Relaxed surfaces of MgCaHo2Se4 (I4/mmm)

Miller indices refer to the conventional cell with roughly a = 5.7 Å, c = 11.4 Å. A slab's termination, or an adsorbate's site, needn't be the most stable one. Unless it was free, the lattice is the bulk crystal's, which may come from another functional.

A (001) slab (3 Ca, 6 Ho, 3 Mg and 12 Se atoms), relaxed in r2SCAN with the first 8 atoms held:
24
Lattice="5.71 0 0 0 5.71 0 0 0 29.7358" pbc="T T F"
Ca 0 0 13.373
Se 2.855 0 13.373
Se 0 2.855 13.373
Mg 2.855 2.855 13.373
Se 2.855 2.855 16.088
Ho 2.855 0 16.225
Ho 0 2.855 16.225
Se 0 0 16.362
Se 2.855 0 7.596
Se 0 2.855 7.596
Ca 2.855 2.855 7.695
Mg 0 0 7.816
Se 0 0 10.443
Ho 2.855 0 10.502
Ho 0 2.855 10.502
Se 2.855 2.855 10.636
Se 2.855 0 19.041
Se 0 2.855 19.041
Mg 0 0 19.126
Ca 2.855 2.855 19.135
Ho 2.855 0 21.764
Ho 0 2.855 21.764
Se 0 0 21.93
Se 2.855 2.855 22.181

A (100) slab (4 Ca, 8 Ho, 4 Mg and 16 Se atoms), relaxed in r2SCAN:
32
Lattice="5.71 0 0 0 11.4069 0 0 0 23.905" pbc="T T F"
Se 0 2.693 7.543
Se 0 8.714 7.543
Se 2.855 0 7.565
Se 2.855 5.703 7.631
Ca 0 5.703 7.682
Mg 0 0 7.942
Ho 2.855 2.832 7.901
Ho 2.855 8.575 7.901
Mg 2.855 5.703 10.406
Ca 2.855 0 10.518
Ho 0 2.854 10.514
Se 0 5.703 10.504
Ho 0 8.553 10.514
Se 0 0 10.594
Se 2.855 2.988 10.583
Se 2.855 8.419 10.583
Se 0 2.715 13.322
Se 2.855 5.703 13.311
Se 0 8.691 13.322
Se 2.855 0 13.401
Ho 2.855 2.849 13.391
Ca 0 5.703 13.387
Ho 2.855 8.558 13.391
Mg 0 0 13.499
Ho 0 2.872 16.004
Mg 2.855 5.703 15.963
Ho 0 8.535 16.004
Ca 2.855 0 16.223
Se 0 0 16.274
Se 0 5.703 16.34
Se 2.855 3.01 16.362
Se 2.855 8.397 16.362

A (301) slab (12 Ca, 24 Ho, 12 Mg and 48 Se atoms), relaxed in r2SCAN:
96
Lattice="5.71 0 0 0 34.6937 0 0 0 26.6043" pbc="T T F"
Se 2.855 5.808 7.522
Ca 0 5.921 7.694
Se 2.855 26.083 8.015
Se 0 8.745 8.053
Ho 2.855 8.514 8.391
Ho 0 26.112 8.382
Se 2.855 11.335 8.514
Se 0 28.794 8.495
Mg 0 11.282 8.913
Se 0 13.961 8.925
Mg 2.855 28.602 8.887
Se 2.855 31.323 8.945
Ho 2.855 14.035 9.31
Ho 0 31.446 9.33
Se 2.855 16.881 9.504
Ca 0 16.867 9.563
Ca 2.855 34.226 9.593
Se 0 34.262 9.558
Se 0 19.802 9.918
Se 2.855 2.447 9.972
Mg 2.855 5.114 10.113
Ho 0 2.297 10.279
Ho 2.855 19.654 10.255
Se 0 5.152 10.426
Se 2.855 22.464 10.352
Mg 0 22.325 10.787
Ho 2.855 25.301 10.847
Ho 0 7.982 10.948
Se 0 25.095 10.877
Se 2.855 7.821 10.978
Ca 2.855 10.79 11.417
Ca 0 28.127 11.388
Se 0 10.782 11.506
Se 2.855 28.123 11.49
Ho 0 13.6 11.884
Ho 2.855 30.954 11.891
Se 2.855 13.724 11.979
Se 0 31.072 11.984
Mg 2.855 16.427 12.241
Se 0 16.408 12.349
Mg 0 33.779 12.309
Se 2.855 33.772 12.381
Ho 0 19.214 12.84
Se 0 1.744 12.929
Ho 2.855 1.893 12.883
Se 2.855 19.062 12.874
Se 2.855 4.714 13.195
Ca 0 4.708 13.318
Ca 2.855 22.01 13.287
Se 0 22.004 13.409
Se 0 7.656 13.73
Ho 0 24.825 13.721
Se 2.855 24.974 13.675
Ho 2.855 7.504 13.764
Se 0 27.64 14.223
Se 2.855 10.311 14.255
Mg 2.855 27.633 14.295
Mg 0 10.291 14.363
Se 0 12.994 14.625
Se 2.855 30.341 14.62
Ho 2.855 13.118 14.72
Ho 0 30.458 14.713
Se 2.855 15.936 15.098
Se 0 33.289 15.115
Ca 0 15.928 15.187
Ca 2.855 33.286 15.216
Se 0 18.897 15.626
Se 2.855 1.623 15.727
Ho 2.855 18.737 15.656
Ho 0 1.418 15.758
Mg 2.855 4.394 15.817
Se 2.855 21.566 16.178
Se 0 4.255 16.252
Ho 0 7.065 16.35
Ho 2.855 24.421 16.325
Mg 0 21.604 16.491
Se 0 24.272 16.632
Se 2.855 6.917 16.686
Ca 2.855 9.852 17.042
Ca 0 27.186 17.011
Se 2.855 27.15 17.047
Se 0 9.838 17.1
Ho 0 12.683 17.294
Ho 2.855 29.966 17.274
Se 2.855 12.757 17.679
Mg 2.855 15.436 17.692
Se 0 30.09 17.659
Mg 0 32.81 17.718
Se 0 15.384 18.09
Se 2.855 32.618 18.109
Ho 2.855 0.607 18.222
Ho 0 18.205 18.214
Se 0 0.636 18.59
Se 2.855 17.974 18.551
Ca 2.855 20.798 18.91
Se 0 20.91 19.082

A (301) slab (6 Ca, 12 Ho, 6 Mg and 24 Se atoms), relaxed in r2SCAN with the first 20 atoms held:
48
Lattice="5.71 0 0 -2.855 17.3468 0 0 0 26.1349" pbc="T T F"
Se 0 10.781 10.955
Ca 2.855 10.781 10.955
Ho 0 13.594 11.425
Se 2.855 13.73 11.447
Se 0 16.407 11.894
Mg 2.855 16.407 11.894
Se 0 1.738 12.341
Ho 2.855 1.873 12.363
Ca 0 4.686 12.833
Se 2.855 4.686 12.833
Ho 2.855 7.499 13.302
Se 0 7.634 13.325
Mg 0 10.312 13.771
Se 2.855 10.312 13.771
Se 0 12.989 14.218
Ho 2.855 13.124 14.241
Ca 0 15.937 14.71
Se 2.855 15.937 14.71
Ho 0 1.403 15.18
Se 2.855 1.539 15.202
Se 0 8.689 7.585
Ho 2.855 8.719 7.948
Se 2.855 11.409 8.027
Mg 0 11.238 8.366
Se 0 13.959 8.458
Ho 2.855 14.092 8.805
Se 2.855 16.903 9.049
Ca 0 16.861 9.097
Se 2.855 2.452 9.43
Ho 0 2.324 9.734
Se 0 5.134 9.874
Mg 2.855 5.003 10.236
Ho 0 7.95 10.446
Se 2.855 7.782 10.468
Se 0 4.223 15.717
Ho 0 7.081 15.961
Mg 2.855 4.256 16.076
Se 2.855 6.925 16.211
Se 0 9.845 16.603
Ca 2.855 9.851 16.565
Ho 0 12.673 16.868
Se 2.855 12.753 17.218
Mg 2.855 15.43 17.29
Se 0 15.383 17.646
Ho 2.855 0.855 17.785
Se 0 0.644 18.09
Ca 0 3.475 18.458
Se 2.855 3.559 18.653

A (211) slab (5 Ca, 10 Ho, 5 Mg and 20 Se atoms), relaxed in r2SCAN with the first 16 atoms held:
40
Lattice="6.9879 0 0 -0.0107 10.6789 0 0 0 27.2065" pbc="T T F"
Se 3.489 3.813 11.408
Ca 6.977 9.152 11.408
Ho 5.816 5.338 12.031
Se 2.44 0.072 12.061
Mg 4.655 1.524 12.654
Se 1.156 6.864 12.654
Se 6.871 2.976 13.247
Ho 3.483 8.389 13.277
Ca 2.322 4.575 13.9
Se 5.811 9.914 13.9
Ho 1.161 0.761 14.523
Se 4.762 6.174 14.553
Se 3.489 2.286 15.146
Mg 6.977 7.626 15.146
Se 2.205 9.078 15.739
Ho 5.816 3.812 15.769
Se 3.701 5.473 7.53
Mg 6.683 10.227 7.954
Se 2.082 1.296 8.278
Ho 5.777 6.915 8.475
Ca 4.476 3.049 8.705
Se 1.282 8.247 8.904
Se 0.044 4.6 9.517
Ho 3.486 9.901 9.505
Mg 2.388 5.957 9.69
Se 5.729 0.865 10.284
Ho 1.145 2.284 10.735
Se 4.557 7.57 10.818
Se 1.113 5.427 16.321
Ca 4.593 10.668 16.46
Se 0.051 1.54 16.958
Ho 3.464 6.852 17.124
Se 5.856 8.325 17.566
Ho 1.194 9.867 18.237
Se 4.561 4.537 18.318
Ca 0.075 5.996 18.921
Se 3.461 0.726 19.089
Ho 5.709 2.262 19.203
Mg 1.862 2.82 19.213
Se 2.258 7.669 19.477

A (312) slab (6 Ca, 12 Ho, 6 Mg and 24 Se atoms), relaxed in r2SCAN with the first 20 atoms held:
48
Lattice="6.9879 0 0 -2.3436 15.4584 0 0 0 25.7515" pbc="T T F"
Se 4.538 6.957 11.113
Se 3.489 3.16 11.154
Se -1.177 10.89 11.154
Se 0.096 14.822 11.196
Mg 4.655 0.701 12.015
Ho 5.816 4.565 12.015
Ca -0.011 8.43 12.015
Ho 1.15 12.295 12.015
Se -0.117 2.038 12.834
Se 1.156 5.971 12.876
Se 2.429 9.903 12.917
Se 3.478 13.7 12.876
Ca 2.322 3.511 13.736
Ho 3.483 7.376 13.736
Mg 4.644 11.24 13.736
Ho -1.183 15.105 13.736
Se 3.489 1.051 14.597
Se 4.762 4.984 14.639
Se -1.177 8.781 14.597
Se -0.128 12.578 14.556
Se 2.325 1.142 7.706
Se 3.595 5.428 7.693
Ca 4.52 2.868 8.423
Mg -0.659 10.039 8.581
Ho 5.736 6.674 8.702
Ho 1.204 14.448 8.784
Se 1.189 8.07 9.331
Se 2.247 11.891 9.303
Se 0.042 4.252 9.399
Se 5.783 0.378 9.522
Mg 2.296 5.665 9.972
Ho 1.188 1.749 10.199
Ho 3.427 9.523 10.247
Ca 4.632 13.303 10.218
Ho 5.878 2.468 15.502
Ho 1.138 10.137 15.599
Ca 2.275 14.07 15.698
Se 3.532 11.532 16.223
Se 6.981 0.037 16.305
Se 2.274 7.612 16.429
Se 1.164 3.819 16.529
Mg -0.221 6.162 16.88
Ho 3.56 5.126 17.01
Ho -1.081 13.071 17.122
Ca 4.731 9.054 17.249
Mg 3.251 1.689 17.377
Se -0.072 10.648 18.011
Se 0.858 14.668 18.106

A (105) slab (10 Ca, 20 Ho, 10 Mg and 40 Se atoms), relaxed in r2SCAN:
80
Lattice="5.71 0 0 0 30.7444 0 0 0 25.9327" pbc="T T F"
Se 2.855 1.836 7.612
Ca 0 2.048 7.726
Se 0 8.484 8.113
Se 2.855 23.8 8.134
Ho 2.855 8.269 8.402
Ho 0 23.552 8.452
Se 2.855 14.965 8.682
Se 0 30.178 8.718
Mg 0 14.718 8.948
Mg 2.855 30.279 8.888
Se 2.855 5.705 9.04
Se 0 20.963 9.097
Ho 0 5.889 9.335
Ho 2.855 21.241 9.449
Se 2.855 27.62 9.726
Se 0 12.175 9.793
Ca 2.855 12.369 9.835
Ca 0 27.663 9.939
Ho 2.855 3.168 10.187
Se 0 3.198 10.399
Se 2.855 18.585 10.444
Ho 0 18.585 10.528
Mg 2.855 25.03 10.532
Mg 0 9.586 10.586
Se 2.855 9.595 10.777
Se 0 24.922 10.808
Se 2.855 0.504 11.329
Ho 2.855 15.896 11.34
Ho 0 0.505 11.389
Se 0 15.873 11.364
Ca 2.855 6.887 11.814
Se 0 6.854 11.918
Ca 0 22.237 11.874
Se 2.855 22.239 11.962
Ho 0 13.242 12.48
Ho 2.855 28.599 12.47
Se 2.855 13.338 12.625
Se 0 28.716 12.681
Se 2.855 4.214 12.857
Mg 0 4.237 12.964
Mg 2.855 19.599 12.969
Se 0 19.622 13.076
Se 0 10.499 13.307
Se 2.855 25.865 13.251
Ho 2.855 10.595 13.453
Ho 0 25.982 13.462
Se 0 1.597 13.971
Se 2.855 16.983 14.015
Ca 2.855 1.6 14.058
Ca 0 16.949 14.118
Ho 2.855 23.331 14.544
Ho 0 7.941 14.593
Se 2.855 7.964 14.569
Se 0 23.332 14.604
Se 2.855 29.659 15.124
Se 0 14.242 15.156
Mg 2.855 14.25 15.346
Ho 2.855 5.252 15.404
Mg 0 29.551 15.4
Se 0 5.251 15.489
Se 2.855 20.638 15.533
Ho 0 20.669 15.746
Ca 2.855 26.918 15.994
Ca 0 11.467 16.098
Se 2.855 11.662 16.14
Se 0 26.961 16.207
Ho 0 2.596 16.484
Ho 2.855 17.948 16.598
Se 2.855 2.874 16.836
Se 0 18.132 16.893
Mg 2.855 9.119 16.985
Mg 0 24.302 17.045
Se 2.855 24.403 17.214
Se 0 8.871 17.251
Ho 2.855 0.285 17.481
Ho 0 15.568 17.53
Se 0 0.037 17.799
Se 2.855 15.352 17.82
Ca 2.855 21.788 18.207
Se 0 22.001 18.321

A (105) slab (5 Ca, 10 Ho, 5 Mg and 20 Se atoms), relaxed in r2SCAN with the first 16 atoms held:
40
Lattice="5.71 0 0 -2.855 15.3722 0 0 0 26.4623" pbc="T T F"
Ho 2.855 13.779 11.377
Se 0 13.83 11.505
Se 0 4.767 11.907
Mg 2.855 4.767 11.907
Se 2.855 11.077 12.309
Ho 0 11.128 12.437
Ca 0 2.116 12.966
Se 2.855 2.116 12.966
Ho 2.855 8.477 13.496
Se 0 8.528 13.623
Mg 0 14.837 14.026
Se 2.855 14.837 14.026
Se 2.855 5.774 14.428
Ho 0 5.825 14.555
Se 0 12.186 15.085
Ca 2.855 12.186 15.085
Se 2.855 0.017 7.603
Mg 2.855 15.088 7.837
Se 2.855 12.554 8.722
Ca 0 12.768 8.716
Se 2.855 3.82 9.346
Ho 0 3.505 9.477
Se 0 10.079 9.742
Mg 2.855 10.053 9.92
Ho 2.855 1.083 10.22
Se 0 0.957 10.256
Se 2.855 7.47 10.791
Ca 0 7.492 10.897
Ho 2.855 3.149 15.515
Se 0 3.221 15.788
Se 2.855 9.508 16.161
Ho 0 0.517 16.507
Mg 0 9.41 16.464
Se 2.855 0.557 16.649
Ca 2.855 6.778 17.16
Se 0 6.936 17.217
Ho 0 13.223 17.579
Se 2.855 13.472 17.903
Ho 2.855 10.876 18.525
Se 0 10.675 18.871

A (101) slab (3 Ca, 6 Ho, 3 Mg and 12 Se atoms), relaxed in r2SCAN with the first 8 atoms held:
24
Lattice="5.71 0 0 -2.855 6.3781 0 0 0 29.3815" pbc="T T F"
Ho 2.855 5.094 12.776
Se 0 5.217 12.837
Se 0 1.266 14.052
Mg 2.855 1.266 14.052
Se 2.855 3.694 15.268
Ho 0 3.816 15.329
Se 0 6.366 16.605
Ca 2.855 6.366 16.605
Se 2.855 1.442 7.607
Ho 0 1.377 7.993
Se 0 3.916 8.845
Mg 2.855 3.564 9.15
Ho 2.855 0.025 10.174
Se 2.855 6.165 10.164
Ca 0 2.547 11.471
Se 2.855 2.513 11.585
Ho 2.855 2.513 17.898
Se 0 2.691 17.897
Se 2.855 5.072 19.191
Mg 0 5.013 19.451
Ho 0 1.353 20.243
Se 2.855 1.093 20.469
Ca 2.855 3.658 21.638
Se 0 3.693 21.803

A (314) slab (7 Ca, 14 Ho, 7 Mg and 28 Se atoms), relaxed in r2SCAN with the first 20 atoms held:
56
Lattice="6.9879 0 0 -2.3222 17.4434 0 0 0 26.0189" pbc="T T F"
Se -0.107 16.851 11.41
Ca 0 3.738 11.484
Mg 2.333 12.46 11.484
Se 4.772 8.069 11.557
Se 5.821 1.247 12.247
Ho 3.494 5.607 12.247
Se 1.166 9.968 12.247
Ho -1.161 14.329 12.247
Se 4.548 11.867 12.936
Mg 0 7.477 13.009
Ca 2.333 16.198 13.009
Se 2.44 3.086 13.083
Ho 1.161 0.624 13.772
Se 5.821 4.985 13.772
Ho 3.494 9.346 13.772
Se 1.166 13.707 13.772
Mg 4.655 2.493 14.535
Se 2.216 6.884 14.462
Ca 0 11.215 14.535
Se 4.772 15.546 14.608
Se -1.016 16.027 7.533
Ho 5.962 3.198 8.011
Mg 1.828 5.52 8.058
Se 4.762 0.683 8.387
Se -0.223 9.21 8.39
Ca 4.83 13.65 8.448
Se 1.235 2.412 9.158
Ho 5.829 6.775 9.184
Ho 1.074 15.785 9.237
Se 3.485 11.332 9.327
Mg -2.224 17.367 9.388
Ca 2.28 8.776 9.7
Se 4.55 4.362 9.972
Se 0.15 13.098 9.993
Ho -1.153 10.581 10.589
Se 3.516 15.007 10.612
Ho 3.542 1.87 10.711
Se 1.119 6.316 10.844
Se -1.123 8.638 15.187
Se 3.542 0.041 15.298
Ho 3.45 13.143 15.332
Ho 1.144 4.369 15.448
Se 2.407 10.617 15.988
Se -0.115 1.839 16.064
Ca 4.678 6.222 16.504
Se 3.496 3.6 16.693
Ho 3.558 16.647 16.705
Se -1.238 12.539 16.95
Ho 1.335 8.12 16.96
Mg -0.361 15.225 17.233
Ca 2.229 1.224 17.504
Se 0.229 5.711 17.629
Se 2.221 14.369 17.701
Mg 5.586 9.594 17.98
Ho 1.098 11.812 17.985
Se 3.581 8.094 18.464
